Relaxed surfaces of Mg2BiAlTe2 (P3m1)

Miller indices refer to the conventional cell with roughly a = 4.5 Å, c = 11.1 Å. A slab's termination, or an adsorbate's site, needn't be the most stable one. Unless it was free, the lattice is the bulk crystal's, which may come from another functional.

A (01-14) slab (5 Al, 5 Bi, 10 Mg and 10 Te atoms), relaxed in r2SCAN+rVV10 with the first 6 atoms held:
30
Lattice="4.5075 0 0 0 19.2148 0 0 0 23.6824" pbc="T T F"
Mg 2.254 3.172 11.839
Bi 0 8.018 11.78
Al 2.254 9.592 11.818
Te 0 1.53 11.896
Te 0 14.335 11.902
Mg 2.254 15.963 11.865
Bi 0 1.568 6.931
Te 0 7.732 7.155
Te 0 14.249 7.154
Al 2.254 2.82 7.784
Mg 2.254 15.608 7.84
Mg 2.254 8.994 7.976
Mg 0 0.142 9.423
Al 0 6.42 9.492
Mg 0 12.823 9.497
Bi 2.254 4.881 9.563
Te 2.254 11.185 9.628
Te 2.254 17.635 9.663
Bi 2.254 11.207 14.042
Te 2.254 4.767 14.145
Al 0 12.76 14.105
Mg 0 6.413 14.239
Te 2.254 17.551 14.172
Mg 0 0.055 14.261
Al 2.254 15.443 15.728
Mg 2.254 9.087 15.939
Mg 2.254 2.745 15.969
Bi 0 14.152 16.521
Te 0 1.383 16.662
Te 0 7.768 16.66

A (11-20) slab (5 Al, 5 Bi, 10 Mg and 10 Te atoms), relaxed in r2SCAN+rVV10:
30
Lattice="7.8071 0 0 0 11.1983 0 0 0 23.4749" pbc="T T F"
Bi 7.695 3.044 6.949
Te 2.589 6.374 7.045
Te 5.202 10.229 7.013
Mg 7.533 0.308 7.743
Mg 4.962 7.618 7.666
Al 2.268 3.889 7.855
Al 6.676 3.682 9.408
Mg 1.41 7.332 9.38
Mg 4.015 11.073 9.371
Bi 4.062 2.765 9.526
Te 6.599 6.393 9.499
Te 1.398 10.106 9.455
Bi 0.072 2.799 11.737
Al 2.688 3.678 11.737
Te 2.662 6.396 11.737
Mg 5.287 7.381 11.737
Te 5.273 10.157 11.737
Mg 0.122 11.089 11.737
Bi 4.062 2.765 13.949
Te 6.599 6.393 13.976
Te 1.398 10.106 14.02
Al 6.676 3.682 14.066
Mg 1.41 7.332 14.095
Mg 4.015 11.073 14.104
Al 2.268 3.889 15.62
Mg 7.533 0.308 15.732
Mg 4.962 7.618 15.809
Te 2.589 6.374 16.43
Bi 7.695 3.044 16.526
Te 5.202 10.229 16.462

A (01-13) slab (5 Al, 5 Bi, 10 Mg and 10 Te atoms), relaxed in r2SCAN+rVV10 with the first 10 atoms held:
30
Lattice="4.5075 0 0 -2.2537 16.2032 0 0 0 27.2468" pbc="T T F"
Te 0 8.222 11.732
Mg 2.254 9.839 11.923
Te 0 14.569 12.626
Mg 0 0 12.799
Bi 2.254 4.806 13.422
Al 0 6.359 13.681
Te 2.254 11.043 14.43
Mg 0 12.661 14.621
Te 0 1.187 15.323
Mg 2.254 2.821 15.497
Te 0 8.758 7.124
Bi 0.001 15.402 7.773
Mg 2.254 9.964 7.971
Al 0.001 0.294 8.813
Te 2.254 5.269 8.871
Mg 0 6.851 9.142
Mg -0.001 13.537 9.95
Te 2.253 11.826 10.011
Bi 0.003 2.083 10.878
Al 2.256 3.625 10.862
Bi -0.002 7.767 16.063
Al 2.252 9.271 16.436
Te -0.001 13.901 17.136
Mg 2.253 15.556 17.411
Mg 0 5.437 17.543
Te 2.253 4.007 18.171
Al -0.002 11.644 18.461
Bi 2.252 10.255 19.047
Mg 2.251 1.617 19.51
Te -0.002 0.239 20.041

A (10-10) slab (8 Al, 8 Bi, 16 Mg and 16 Te atoms), relaxed in r2SCAN+rVV10 with the first 16 atoms held:
48
Lattice="9.0149 0 0 0 11.1983 0 0 0 28.7731" pbc="T T F"
Mg 2.254 7.433 12.435
Mg 6.761 7.433 12.435
Te 2.254 10.194 12.435
Te 6.761 10.194 12.435
Mg 0 0 13.736
Mg 4.507 0 13.736
Bi 0 2.872 13.736
Bi 4.507 2.872 13.736
Al 2.254 3.758 15.037
Al 6.761 3.758 15.037
Te 2.254 6.454 15.037
Te 6.761 6.454 15.037
Mg 0 7.433 16.338
Mg 4.507 7.433 16.338
Te 0 10.194 16.338
Te 4.507 10.194 16.338
Te 6.779 6.57 7.047
Te 2.224 6.557 7.054
Mg 4.5 7.753 8.187
Al 3.213 4.557 8.277
Al 5.795 4.562 8.26
Te 9.012 10.283 8.338
Te 4.504 10.461 8.272
Mg 9.01 7.55 8.419
Mg 2.249 10.99 9.686
Mg 6.76 10.985 9.686
Bi 2.207 2.77 10.013
Bi 6.824 2.77 9.97
Te 4.508 6.51 11.032
Te -0.001 6.529 11.111
Al 4.529 3.784 11.154
Al 9.009 3.879 11.164
Mg 2.254 0.045 17.572
Mg 6.761 0.1 17.58
Bi 2.254 2.914 17.606
Bi 6.761 2.953 17.776
Te 4.566 6.443 18.977
Te 8.956 6.444 18.977
Al 0.095 3.626 19.12
Al 4.411 3.625 19.122
Mg 2.254 7.628 19.687
Mg 6.761 7.885 19.669
Te 2.253 10.239 20.289
Te 6.76 10.492 20.399
Mg 0.122 0.719 20.856
Mg 4.383 0.719 20.857
Bi 0.717 3.295 21.775
Bi 3.791 3.295 21.778
